Relaxed structures from a DFT study of these cases:
- an O vacancy with added 2 H near the interface of amorphous Al2O3 on β-Ga2O3(-201)
- an O vacancy near the interface of amorphous Al2O3 on β-Ga2O3(-201)

They can include metastable forms and reference structures, such as a clean host or a free molecule. Learned potentials proposed many of the starting structures, and made any amorphous part.

A periodic cell (Al48Ga60H2O161, charge +4), relaxed in r2SCAN:
271
Lattice="10.5862 0 0 0.3246 10.5813 0 0 0 25.3893" pbc="T T T"
Al 0.504 9.939 0.04
Ga 5.993 8.676 0.162
Ga 3.719 6.638 0.255
Ga 7.854 0.148 0.416
Ga 9.922 2.252 0.351
Ga 1.742 4.216 0.461
O 3.422 4.841 0.838
O 5.479 6.933 0.807
O 7.662 9.062 1.021
O 1.03 2.648 1.073
O 0.452 5.49 1.091
O 4.805 9.949 1.103
O 9.626 0.469 1.165
O 6.69 1.438 1.246
O 3.929 1.909 1.238
O 6.236 4.015 1.164
O 8.429 6.114 1.165
O 2.633 7.683 1.285
O 10.516 8.486 1.316
O 1.881 10.421 1.316
O 8.83 3.382 1.38
Ga 6.484 5.862 2.028
Ga 4.373 3.742 2.1
Ga 2.104 1.582 2.236
Ga 1.066 7.169 2.247
Ga 8.721 8.008 2.195
Ga 3.24 9.261 2.166
Ga 5.092 0.777 2.419
Ga 7.295 2.881 2.477
Ga 9.4 4.93 2.49
Ga 10.863 10.093 2.632
O 4.97 5.285 3.148
O 2.786 3.186 3.171
O 7.15 7.341 3.161
O 3.339 0.363 3.294
O 5.532 2.499 3.337
O 9.915 6.695 3.267
O 7.69 4.611 3.363
O 2.086 6.015 3.444
O 4.299 8.172 3.429
O 1.508 8.81 3.41
O 0.652 1.052 3.499
O 9.284 9.43 3.471
O 6.471 10.238 3.515
O 8.34 1.751 3.603
O 10.531 3.906 3.582
Ga 3.803 6.473 3.948
Ga 6.005 8.513 4.004
Ga 7.81 0.085 4.15
Ga 10.026 2.237 4.147
Ga 1.675 4.335 4.061
Ga 3.193 0.483 5.141
Ga 9.751 6.847 5.125
Ga 5.38 2.612 5.186
Ga 7.557 4.729 5.2
Ga 1.379 8.915 5.238
O 4.882 0.934 5.743
O 7.064 3.055 5.786
O 9.249 5.183 5.76
O 0.83 7.256 5.779
O 3.05 9.411 5.782
O 4.217 3.798 5.94
O 1.484 4.452 5.939
O 3.661 6.57 5.87
O 5.857 8.673 5.901
O 7.679 0.228 6.003
O 2.066 1.669 5.977
O 9.861 2.346 6.006
O 6.407 5.912 5.962
O 8.604 8.006 5.971
O 10.791 10.12 6.003
Ga 4.838 5.337 6.92
Ga 1.895 6.185 6.94
Ga 7.036 7.447 6.941
Ga 4.095 8.303 6.919
Ga 0.5 1.092 6.96
Ga 8.095 1.98 7.011
Ga 2.681 3.209 6.952
Ga 10.283 4.099 6.964
Ga 9.218 9.551 6.967
Ga 6.242 10.442 6.958
O 9.29 0.726 8.029
O 0.905 2.852 7.979
O 3.086 4.972 7.987
O 0.341 5.6 8.04
O 5.26 7.073 7.979
O 2.529 7.722 7.973
O 7.441 9.187 7.989
O 4.717 9.834 8.001
O 6.545 1.389 8.053
O 8.737 3.511 8.056
O 5.838 4.282 8.236
O 1.504 0.055 8.257
O 3.69 2.173 8.258
O 8.03 6.396 8.265
O 10.225 8.511 8.26
Ga 3.23 0.461 8.722
Ga 7.538 4.701 8.745
Ga 9.75 6.812 8.727
Ga 1.371 8.92 8.704
Ga 5.388 2.597 8.794
Ga 0.738 2.975 9.791
Ga 2.936 5.087 9.829
Ga 5.101 7.183 9.815
Ga 7.274 9.334 9.812
Ga 9.129 0.841 9.855
O 0.211 1.339 10.484
O 2.401 3.436 10.464
O 4.597 5.541 10.492
O 6.775 7.676 10.459
O 8.939 9.751 10.513
O 3.087 0.587 10.61
O 9.592 6.952 10.647
O 3.965 8.366 10.64
O 1.228 9.039 10.588
O 6.124 10.51 10.635
O 5.265 2.728 10.701
O 10.194 4.103 10.729
O 7.372 4.794 10.651
O 1.782 6.273 10.671
O 7.99 2.001 10.75
Ga 1.334 0.193 11.538
Ga 7.773 6.518 11.533
Ga 3.496 2.34 11.616
Ga 0.212 5.707 11.607
Ga 2.417 7.81 11.636
Ga 10.106 8.666 11.567
Ga 4.589 9.906 11.61
Ga 6.399 1.432 11.677
Ga 8.549 3.601 11.669
Ga 5.613 4.466 11.754
O 1.941 1.72 12.633
O 2.82 9.569 12.641
O 10.673 10.203 12.612
O 4.658 1.123 12.732
O 4.048 3.877 12.723
O 8.98 5.342 12.659
O 6.259 6.022 12.734
O 0.636 7.551 12.747
O 7.42 0.325 12.898
O 6.88 3.252 12.895
O 1.184 4.696 12.92
O 8.498 7.885 12.938
O 5.617 8.854 12.883
O 9.528 2.601 12.99
Ga 0.715 2.957 13.017
O 3.363 6.819 13.017
Ga 9.142 0.812 13.212
Ga 2.895 5.105 13.436
Ga 5.074 7.22 13.495
Ga 7.303 9.228 13.451
Al 8.927 6.386 14.058
Al 2.683 9.777 14.382
Al 4.495 1.171 14.51
Al 0.505 7.769 14.563
Al 6.734 3.243 14.68
O 10.431 6.21 14.949
O 0.607 3.006 15.039
O 4.313 10.125 14.963
O 1.206 0.309 15.134
O 9.117 0.969 15.054
O 6.116 1.635 15.103
H 0.768 3.963 15.096
O 2.045 8.345 15.199
O 5.579 4.499 15.261
O 2.805 5.012 15.282
O 7.145 9.38 15.311
O 3.408 2.309 15.419
O 7.797 6.685 15.351
O 5.159 7.333 15.399
O 9.835 8.809 15.419
Al 9.575 2.475 15.872
Al 6.264 6.046 15.97
Al 1.799 1.671 16.094
O 7.986 3.259 16.079
Al 10.392 10.395 16.134
Al 6.882 0.396 16.165
Al 4.056 3.85 16.158
Al 5.337 8.984 16.273
Al 8.347 8.156 16.4
H 10.182 5.238 16.69
Al 1.81 5.443 16.701
O 10.633 1.618 17.016
Al 2.168 8.584 17.005
O 5.413 0.061 17.102
O 0.218 4.592 17.099
O 8.287 0.063 17.204
O 3.797 9.097 17.348
O 1.482 7.005 17.372
O 6.746 8.165 17.436
O 6.779 5.401 17.516
O 0.822 9.663 17.487
O 5.184 3.448 17.637
O 2.885 4.369 17.565
O 2.415 1.087 17.656
O 9.295 7.202 17.694
Al 7.039 3.575 17.893
Al 3.898 0.181 18.037
Al 8.154 6.04 18.412
Al 0.69 0.64 18.487
O 8.625 4.299 18.664
Al 4.074 4.191 18.823
Al 0.331 7.471 18.789
Al 8.026 0.604 18.907
O 6.895 2.009 18.927
Al 10.367 4.207 18.889
Al 6.695 8.394 19.218
O 9.638 0.952 19.468
O 10.75 5.812 19.584
O 4.485 0.529 19.689
O 0.704 2.977 19.698
O 4.342 5.682 19.661
O 2.129 7.915 19.661
O 4.974 8.468 19.736
O 7.558 6.893 19.813
O 7.766 9.72 19.76
O 1.349 0.152 20.006
O 3.648 2.985 20.008
O 10.324 8.627 19.978
Al 5.398 2.119 20.216
Al 3.686 7.264 20.154
Al 2.087 3.124 20.799
O 5.96 3.781 20.86
Al 1.332 9.121 20.89
Al 4.474 9.822 20.867
Al 0.114 1.276 20.986
Al 9.111 9.435 21.078
Al 5.126 5.347 21.347
Al 0.41 5.835 21.352
Al 8.047 6.47 21.488
O 1.764 4.694 21.661
O 9.315 5.212 21.814
O 4.168 6.899 21.82
O 2.992 9.443 21.82
O 5.58 1.519 21.907
O 1.639 1.89 21.941
O 10.627 10.266 21.88
O 0.947 7.356 22.033
O 6.469 6.247 22.138
O 8.708 7.983 22.063
O 5.653 9.351 22.086
O 9.559 2.206 22.167
O 7.903 0.005 22.268
Al 5.703 3.15 22.748
O 4.363 4.38 22.686
Al 6.254 0.104 22.768
Al 8.97 3.717 22.9
Al 5.537 7.678 22.871
Al 9.305 0.671 23.244
Al 2.744 4.768 23.183
O 7.272 3.717 23.471
Al 3.157 9.426 23.62
Al 1.804 1.744 23.692
Al 1.048 7.367 23.777
Al 8.675 8.225 23.84
O 6.954 7.955 24.042
O 3.123 0.56 24.097
O 2.136 3.423 24.151
O 2.292 6.147 24.212
O 4.335 8.196 24.214
O 0.289 1.032 24.326
O 9.941 6.995 24.289
O 1.568 8.965 24.275
O 5.342 2.429 24.376
O 9.836 4.112 24.401
O 9.464 9.723 24.389
O 6.281 10.52 24.509
O 8.313 1.666 24.642
Al 4.56 0.995 25.149
Al 6.879 2.896 25.155
Al 9.639 5.601 25.329

A periodic cell (Al48Ga60H2O161, charge +4), relaxed in r2SCAN:
271
Lattice="10.5862 0 0 0.3246 10.5813 0 0 0 25.3893" pbc="T T T"
Al 0.501 9.928 0.038
Ga 5.992 8.666 0.146
Ga 9.919 2.244 0.348
Ga 3.719 6.633 0.253
Ga 7.854 0.139 0.412
Ga 1.741 4.211 0.454
O 3.422 4.835 0.831
O 5.479 6.928 0.802
O 7.659 9.051 1.009
O 1.03 2.641 1.065
O 0.45 5.484 1.084
O 4.803 9.944 1.095
O 9.623 0.462 1.162
O 6.687 1.431 1.237
O 3.928 1.904 1.23
O 6.237 4.007 1.151
O 8.427 6.11 1.162
O 2.632 7.679 1.282
O 10.514 8.481 1.312
O 1.879 10.417 1.313
O 8.838 3.379 1.383
Ga 6.487 5.86 2.025
Ga 4.373 3.739 2.094
Ga 2.103 1.58 2.231
Ga 1.065 7.167 2.247
Ga 8.72 8.006 2.191
Ga 3.238 9.26 2.162
Ga 5.089 0.777 2.414
Ga 7.296 2.881 2.468
Ga 9.404 4.928 2.489
Ga 10.861 10.093 2.629
O 4.97 5.285 3.141
O 2.786 3.185 3.167
O 7.149 7.342 3.159
O 3.337 0.365 3.291
O 5.532 2.502 3.329
O 9.915 6.694 3.264
O 7.688 4.613 3.356
O 2.087 6.013 3.441
O 4.298 8.173 3.423
O 1.506 8.81 3.407
O 0.651 1.052 3.496
O 9.281 9.431 3.466
O 6.471 10.24 3.507
O 8.34 1.754 3.599
O 10.534 3.907 3.583
Ga 3.803 6.474 3.944
Ga 6.003 8.516 3.999
Ga 7.808 0.089 4.145
Ga 10.027 2.239 4.148
Ga 1.678 4.334 4.064
Ga 3.186 0.499 5.139
Ga 9.751 6.855 5.123
Ga 5.375 2.626 5.179
Ga 7.557 4.739 5.195
Ga 1.375 8.929 5.236
O 4.878 0.948 5.735
O 7.059 3.066 5.779
O 9.248 5.192 5.758
O 0.829 7.268 5.775
O 3.047 9.425 5.776
O 4.213 3.809 5.941
O 1.484 4.461 5.942
O 3.659 6.581 5.866
O 5.853 8.687 5.896
O 7.675 0.242 5.997
O 2.062 1.685 5.982
O 9.862 2.358 6.006
O 6.406 5.923 5.957
O 8.605 8.015 5.972
O 10.79 10.135 6.004
Ga 4.836 5.35 6.918
Ga 1.895 6.199 6.937
Ga 7.032 7.46 6.936
Ga 4.09 8.322 6.914
Ga 0.497 1.11 6.971
Ga 8.091 1.993 7.004
Ga 2.676 3.223 6.963
Ga 10.285 4.108 6.969
Ga 9.216 9.567 6.963
Ga 6.236 10.46 6.952
O 9.286 0.743 8.025
O 0.901 2.868 8.001
O 8.732 3.522 8.047
O 3.089 4.992 7.99
O 0.341 5.618 8.032
O 5.256 7.092 7.968
O 2.526 7.739 7.972
O 7.437 9.206 7.979
O 4.711 9.855 8.002
O 6.542 1.406 8.053
O 5.838 4.3 8.239
O 1.504 0.069 8.258
O 3.69 2.188 8.262
O 8.024 6.409 8.268
O 10.222 8.53 8.262
Ga 3.225 0.481 8.736
Ga 7.54 4.709 8.746
Ga 9.748 6.826 8.713
Ga 1.368 8.938 8.707
Ga 5.385 2.615 8.8
Ga 9.124 0.879 9.849
Ga 0.737 3.003 9.828
Ga 2.944 5.115 9.832
Ga 5.09 7.221 9.799
Ga 7.26 9.379 9.795
O 6.762 7.719 10.44
O 0.205 1.355 10.483
O 2.406 3.472 10.468
O 4.604 5.584 10.499
O 8.925 9.788 10.499
O 3.067 0.63 10.625
O 9.584 6.978 10.635
O 3.954 8.416 10.611
O 1.216 9.065 10.596
O 6.116 10.555 10.624
O 5.263 2.767 10.707
O 10.165 4.158 10.695
O 7.381 4.813 10.655
O 1.778 6.3 10.671
O 8.003 2.042 10.759
Ga 7.779 6.541 11.455
Ga 10.096 8.703 11.525
Ga 1.314 0.258 11.582
Ga 3.471 2.39 11.649
Ga 0.218 5.707 11.611
Ga 2.425 7.843 11.608
Ga 4.572 9.957 11.596
Ga 6.397 1.478 11.667
Ga 8.587 3.619 11.702
Ga 5.628 4.497 11.76
O 2.798 9.596 12.64
O 10.653 10.21 12.64
O 4.658 1.156 12.73
O 1.917 1.788 12.663
O 4.057 3.927 12.727
O 9 5.394 12.672
O 6.3 6.066 12.738
O 0.584 7.548 12.735
O 5.593 8.887 12.849
O 7.421 0.377 12.88
O 6.906 3.294 12.899
O 8.463 7.956 12.9
O 9.567 2.636 13.045
O 1.174 4.753 12.97
O 3.366 6.854 12.988
Ga 9.143 0.854 13.247
Ga 0.763 3.017 13.344
Ga 7.266 9.294 13.414
Ga 2.896 5.146 13.454
Ga 5.076 7.248 13.476
Al 8.77 6.504 13.979
Al 2.698 9.784 14.385
Al 4.512 1.187 14.509
Al 0.486 7.927 14.466
Al 6.776 3.266 14.688
O 4.325 10.132 14.941
O 10.322 6.356 15.012
O 9.019 0.948 15.103
O 6.136 1.664 15.093
O 1.19 0.258 15.156
O 0.658 2.919 15.194
O 2.045 8.322 15.154
O 5.613 4.513 15.261
O 2.883 5.052 15.296
O 7.105 9.408 15.276
O 3.43 2.3 15.411
O 7.779 6.765 15.365
O 5.149 7.356 15.376
O 9.821 8.848 15.376
Al 9.636 2.461 15.868
H 10.021 6.593 15.926
Al 6.256 6.08 15.97
Al 6.905 0.418 16.135
Al 1.764 1.7 16.054
O 8.031 3.268 16.093
Al 4.079 3.84 16.14
Al 10.413 10.392 16.143
Al 5.325 9.009 16.245
Al 8.294 8.334 16.448
Al 1.779 5.302 16.672
H 10.03 4.915 16.804
Al 2.181 8.497 16.966
O 5.402 0.087 17.065
O 10.517 1.464 17.063
O 0.207 4.476 17.199
O 8.56 10.395 17.208
O 1.477 6.906 17.316
O 3.786 9.089 17.314
O 6.702 8.178 17.437
O 6.791 5.406 17.495
O 0.824 9.546 17.488
O 2.369 1.073 17.625
O 5.199 3.448 17.637
O 2.861 4.264 17.552
O 9.312 7.182 17.594
Al 7.05 3.571 17.881
Al 3.872 0.188 17.995
Al 8.161 6.05 18.38
Al 0.679 0.541 18.473
O 8.605 4.309 18.687
Al 4.054 4.152 18.811
Al 0.376 7.459 18.774
Al 8.013 0.528 18.886
O 6.918 1.964 18.869
Al 10.333 4.173 18.974
Al 6.658 8.375 19.222
O 9.613 0.859 19.482
O 4.319 5.649 19.644
O 10.741 5.804 19.589
O 2.111 7.873 19.633
O 4.475 0.504 19.655
O 4.941 8.436 19.73
O 0.652 2.931 19.775
O 7.575 6.897 19.784
O 7.729 9.687 19.777
O 1.352 0.114 19.999
O 3.631 2.953 20.005
O 10.314 8.593 19.965
Al 5.394 2.087 20.189
Al 3.666 7.229 20.15
Al 2.083 3.097 20.819
O 5.954 3.748 20.827
Al 4.453 9.804 20.847
Al 1.316 9.092 20.895
Al 0.11 1.261 20.971
Al 9.109 9.422 21.065
Al 5.121 5.315 21.323
Al 0.409 5.829 21.355
Al 8.051 6.458 21.464
O 1.761 4.681 21.66
O 9.314 5.194 21.802
O 4.154 6.86 21.813
O 2.983 9.409 21.809
O 5.576 1.489 21.882
O 1.646 1.852 21.949
O 10.627 10.242 21.876
O 0.952 7.351 22.029
O 6.464 6.232 22.096
O 8.71 7.965 22.053
O 5.637 9.329 22.066
O 9.555 2.185 22.164
O 8.224 10.564 22.267
Al 5.699 3.117 22.728
O 4.362 4.348 22.664
Al 6.246 0.076 22.752
Al 8.965 3.698 22.893
Al 5.529 7.654 22.853
Al 9.304 0.653 23.237
Al 2.75 4.756 23.177
O 7.262 3.696 23.452
Al 3.153 9.408 23.611
Al 1.803 1.727 23.698
Al 1.046 7.356 23.778
Al 8.671 8.211 23.828
O 6.948 7.933 24.023
O 3.119 0.538 24.094
O 2.138 3.411 24.146
O 2.289 6.133 24.206
O 4.33 8.176 24.201
O 0.285 1.019 24.326
O 9.938 6.982 24.28
O 1.566 8.952 24.274
O 5.336 2.403 24.36
O 9.826 4.101 24.395
O 9.461 9.709 24.386
O 6.274 10.497 24.495
O 8.31 1.657 24.638
Al 4.556 0.973 25.146
Al 6.868 2.88 25.141
Al 9.634 5.59 25.325

A periodic cell (Al48Ga60H2O161, charge +4), relaxed in r2SCAN:
271
Lattice="10.5862 0 0 0.3246 10.5813 0 0 0 25.3893" pbc="T T T"
Al 0.511 9.925 0.038
Ga 6 8.659 0.143
Ga 3.726 6.62 0.27
Ga 7.854 0.136 0.409
Ga 9.922 2.236 0.355
Ga 1.744 4.204 0.465
O 3.425 4.826 0.84
O 5.487 6.92 0.797
O 7.665 9.046 1.005
O 1.029 2.635 1.069
O 0.457 5.482 1.084
O 4.811 9.944 1.092
O 9.626 0.456 1.158
O 6.691 1.43 1.235
O 3.932 1.901 1.235
O 6.234 4.006 1.158
O 8.433 6.107 1.16
O 2.635 7.677 1.279
O 10.519 8.478 1.308
O 1.883 10.413 1.312
O 8.825 3.377 1.367
Ga 6.485 5.854 2.032
Ga 4.374 3.731 2.104
Ga 2.103 1.574 2.236
Ga 8.72 8.001 2.191
Ga 3.241 9.257 2.164
Ga 1.066 7.166 2.251
Ga 5.087 0.772 2.423
Ga 7.293 2.876 2.475
Ga 9.398 4.926 2.489
Ga 10.86 10.087 2.629
O 4.967 5.282 3.146
O 2.782 3.18 3.17
O 7.147 7.338 3.157
O 3.335 0.359 3.292
O 5.529 2.496 3.333
O 9.912 6.692 3.262
O 7.685 4.609 3.356
O 2.086 6.008 3.437
O 4.299 8.166 3.419
O 1.504 8.806 3.407
O 0.647 1.048 3.494
O 9.279 9.426 3.463
O 6.471 10.232 3.505
O 8.341 1.746 3.594
O 10.529 3.899 3.572
Ga 3.799 6.47 3.952
Ga 6.001 8.51 4.004
Ga 7.807 0.083 4.148
Ga 1.671 4.331 4.064
Ga 10.024 2.233 4.151
Ga 3.174 0.495 5.143
Ga 9.737 6.854 5.124
Ga 5.363 2.622 5.184
Ga 7.544 4.737 5.198
Ga 1.363 8.926 5.238
O 4.867 0.942 5.731
O 7.05 3.06 5.773
O 9.238 5.187 5.751
O 0.818 7.264 5.769
O 3.037 9.419 5.772
O 4.199 3.808 5.937
O 1.469 4.459 5.938
O 3.648 6.58 5.867
O 5.841 8.683 5.896
O 7.663 0.237 5.997
O 2.046 1.682 5.976
O 9.847 2.355 6.005
O 6.391 5.922 5.954
O 8.588 8.015 5.965
O 10.774 10.132 5.999
Ga 4.822 5.348 6.92
Ga 1.877 6.197 6.938
Ga 7.019 7.456 6.939
Ga 4.076 8.318 6.918
Ga 0.481 1.106 6.971
Ga 8.076 1.99 7.007
Ga 2.659 3.221 6.959
Ga 10.267 4.107 6.971
Ga 9.202 9.561 6.965
Ga 6.223 10.455 6.954
O 9.268 0.736 8.025
O 6.525 1.403 8.048
O 0.883 2.865 7.994
O 8.713 3.521 8.045
O 3.071 4.988 7.982
O 0.323 5.616 8.031
O 5.244 7.089 7.972
O 2.509 7.736 7.969
O 7.421 9.199 7.981
O 4.695 9.853 7.997
O 3.674 2.183 8.25
O 5.826 4.295 8.233
O 1.487 0.061 8.251
O 8.013 6.404 8.263
O 10.206 8.52 8.256
Ga 3.206 0.478 8.729
Ga 9.732 6.821 8.731
Ga 1.349 8.931 8.71
Ga 5.367 2.612 8.792
Ga 7.525 4.71 8.756
Ga 0.708 3.004 9.821
Ga 2.913 5.114 9.824
Ga 5.077 7.213 9.808
Ga 7.245 9.358 9.801
Ga 9.103 0.862 9.851
O 0.183 1.354 10.471
O 2.381 3.466 10.452
O 4.575 5.573 10.485
O 6.75 7.702 10.455
O 8.908 9.771 10.505
O 3.043 0.626 10.615
O 9.565 6.97 10.647
O 3.93 8.406 10.609
O 1.19 9.061 10.594
O 6.094 10.54 10.617
O 5.239 2.756 10.694
O 10.134 4.155 10.685
O 7.355 4.812 10.659
O 1.75 6.299 10.661
O 7.983 2.029 10.758
Ga 7.755 6.534 11.517
Ga 1.286 0.254 11.567
Ga 3.442 2.382 11.635
Ga 0.19 5.706 11.607
Ga 2.39 7.841 11.609
Ga 10.074 8.688 11.559
Ga 4.546 9.949 11.588
Ga 6.37 1.468 11.656
Ga 8.559 3.617 11.696
Ga 5.597 4.491 11.741
O 2.775 9.596 12.626
O 10.63 10.226 12.621
O 4.627 1.147 12.717
O 1.89 1.78 12.657
O 4.032 3.913 12.715
O 8.964 5.375 12.682
O 6.238 6.052 12.728
O 0.579 7.553 12.753
O 5.567 8.883 12.85
O 7.389 0.363 12.87
O 6.872 3.282 12.882
O 1.159 4.729 12.927
O 8.465 7.923 12.919
O 9.531 2.635 13.049
O 3.333 6.854 12.983
Ga 9.109 0.85 13.223
Ga 0.731 3.01 13.33
Ga 2.868 5.14 13.422
Ga 7.256 9.265 13.377
Ga 5.041 7.247 13.47
Al 8.877 6.441 14.058
Al 2.643 9.782 14.363
Al 4.466 1.192 14.492
Al 0.464 7.803 14.535
Al 6.732 3.269 14.661
O 4.271 10.14 14.938
O 8.977 0.931 15.085
O 6.091 1.672 15.073
O 10.345 6.288 15.067
O 1.154 0.263 15.153
O 0.613 2.924 15.181
O 5.579 4.518 15.243
O 2.025 8.319 15.161
O 7.064 9.43 15.245
O 2.858 5.069 15.263
O 7.734 6.779 15.327
O 3.391 2.317 15.398
O 5.113 7.37 15.379
O 9.793 8.835 15.387
Al 9.593 2.441 15.832
Al 6.224 6.083 15.936
Al 1.727 1.714 16.039
Al 6.881 0.442 16.109
O 7.989 3.252 16.08
Al 4.041 3.86 16.121
Al 10.386 10.386 16.134
Al 5.277 9.034 16.226
Al 8.208 8.366 16.326
H 10.12 4.867 16.592
Al 1.754 5.373 16.623
H 9.773 6.769 16.712
Al 2.164 8.55 16.942
O 5.38 0.101 17.047
O 10.48 1.482 17.053
O 0.224 4.53 17.184
O 8.53 10.425 17.191
O 3.767 9.117 17.331
O 1.503 6.958 17.383
O 6.712 8.19 17.421
O 2.868 4.361 17.535
O 6.752 5.393 17.468
O 9.27 7.131 17.494
O 0.822 9.588 17.483
O 2.35 1.11 17.616
O 5.174 3.434 17.617
Al 7.028 3.547 17.835
Al 3.857 0.224 17.988
Al 8.113 6.002 18.354
Al 0.67 0.569 18.464
O 8.604 4.303 18.659
Al 4.052 4.178 18.789
Al 8.017 0.544 18.87
O 6.912 1.972 18.861
Al 10.344 4.189 18.934
Al 0.609 7.438 18.939
Al 6.692 8.396 19.199
O 9.614 0.864 19.487
O 4.477 0.521 19.648
O 0.202 5.797 19.611
O 4.37 5.652 19.655
O 7.642 6.92 19.741
O 2.196 7.894 19.718
O 4.989 8.449 19.737
O 0.653 2.951 19.766
O 7.765 9.694 19.767
O 1.363 0.141 19.99
O 3.641 2.978 19.991
O 10.375 8.594 19.967
Al 5.399 2.099 20.188
Al 3.75 7.231 20.177
Al 2.092 3.103 20.81
O 5.978 3.737 20.849
Al 1.36 9.152 20.936
Al 4.491 9.825 20.852
Al 0.115 1.286 20.968
Al 9.142 9.436 21.053
Al 5.155 5.302 21.338
Al 0.425 5.801 21.393
Al 8.089 6.473 21.439
O 1.787 4.673 21.675
O 9.325 5.19 21.798
O 4.192 6.857 21.837
O 3.018 9.444 21.823
O 5.578 1.48 21.88
O 1.654 1.864 21.946
O 10.655 10.255 21.875
O 0.967 7.333 22.043
O 8.74 7.977 22.038
O 6.503 6.246 22.061
O 5.673 9.33 22.063
O 9.565 2.192 22.164
O 8.249 10.573 22.257
Al 5.715 3.106 22.737
O 4.388 4.348 22.68
Al 6.273 0.079 22.754
Al 8.97 3.701 22.898
Al 5.564 7.659 22.855
Al 9.319 0.659 23.243
Al 2.776 4.751 23.193
O 7.272 3.7 23.462
Al 3.18 9.418 23.628
Al 1.816 1.73 23.698
Al 1.07 7.352 23.79
Al 8.695 8.209 23.819
O 6.975 7.922 24.021
O 3.136 0.549 24.102
O 2.151 3.41 24.155
O 2.32 6.136 24.212
O 4.364 8.193 24.201
O 0.298 1.02 24.324
O 9.957 6.98 24.279
O 1.586 8.955 24.271
O 5.356 2.396 24.365
O 9.84 4.108 24.389
O 9.478 9.707 24.377
O 6.297 10.493 24.496
O 8.321 1.653 24.634
Al 4.575 0.971 25.157
Al 6.883 2.883 25.156
Al 9.643 5.591 25.326
